Relaxed structures: Fm-3m Li3Sb(100) on I4/mmm Ca4Sb2O(001)

1 cell of Li3Sb(100) on 1 of Ca4Sb2O(001), with [01-1] along [010]; the film is strained by +1.4% and +1.4% in the plane and −1.3% along its normal. The learned potential PET-MAD placed the film on the substrate, for up to three pairs of terminations. DFT then relaxed up to 6 Å on each side of the interface, with the rest of the substrate held and the rest of the film rigid, and the same atoms of each slab alone.

The interface (12 Ca, 21 Li, 3 O and 13 Sb atoms), relaxed in r2SCAN+rVV10:
49
Lattice="4.679 0 0 0 4.679 0 0 0 60.48" pbc="T T F"
Ca 0 0 7.653
Sb 2.336 2.341 7.889
O 0 4.677 10.122
Ca 0.001 2.338 10.179
Ca 2.338 4.676 10.178
Sb 2.339 2.339 12.446
Ca 0 0 12.868
Ca 2.339 2.339 15.622
Sb 0 0 16.044
Ca 2.339 0 18.308
Ca 0 2.339 18.308
O 2.339 2.339 18.308
Sb 0 0 20.572
Ca 2.339 2.339 20.995
Ca 0 0 23.748
Sb 2.339 2.339 24.171
O 0.002 0.002 26.415
Ca 2.341 0.003 26.409
Ca 0.002 2.34 26.409
Sb 2.341 2.336 28.704
Ca 4.678 4.66 28.978
Li 4.587 2.234 31.019
Li 2.312 3.944 31.156
Sb 4.658 4.591 32.187
Li 4.669 2.271 33.863
Li 2.323 4.657 33.871
Sb 2.327 2.287 35.544
Li 4.665 4.602 35.626
Li 4.665 2.277 37.165
Li 2.326 4.616 37.165
Li 2.326 2.277 38.776
Sb 4.665 4.616 38.776
Li 4.665 2.277 40.386
Li 2.326 4.616 40.386
Sb 2.326 2.277 41.996
Li 4.665 4.616 41.996
Li 4.665 2.277 43.607
Li 2.326 4.616 43.607
Li 2.326 2.277 45.217
Sb 4.665 4.616 45.217
Li 4.665 2.277 46.827
Li 2.326 4.616 46.827
Sb 2.324 2.277 48.39
Li 4.668 4.613 48.42
Li 4.667 2.279 49.973
Li 2.327 4.612 50.019
Li 2.327 2.263 51.341
Sb 4.668 4.625 51.648
Li 4.665 2.285 53.007

The strained slab of Fm-3m Li3Sb(100) alone (21 Li and 7 Sb atoms), relaxed in r2SCAN+rVV10:
28
Lattice="4.679 0 0 0 4.679 0 0 0 35.84" pbc="T T F"
Li 4.671 2.081 6.852
Sb 4.667 4.452 8.217
Li 2.331 2.709 8.49
Li 2.326 0.095 9.864
Li 4.669 2.143 9.868
Li 4.662 4.454 11.436
Sb 2.327 2.308 11.472
Li 4.664 2.25 13.071
Li 2.325 4.59 13.071
Li 2.325 2.25 14.682
Sb 4.664 4.59 14.682
Li 4.664 2.25 16.292
Li 2.325 4.59 16.292
Sb 2.325 2.25 17.902
Li 4.664 4.59 17.902
Li 4.664 2.25 19.513
Li 2.325 4.59 19.513
Li 2.325 2.25 21.123
Sb 4.664 4.59 21.123
Li 4.664 2.25 22.733
Li 2.325 4.59 22.733
Sb 2.322 2.251 24.296
Li 4.666 4.587 24.326
Li 4.666 2.252 25.879
Li 2.326 4.585 25.925
Li 2.326 2.237 27.247
Sb 4.666 4.598 27.554
Li 4.664 2.259 28.913
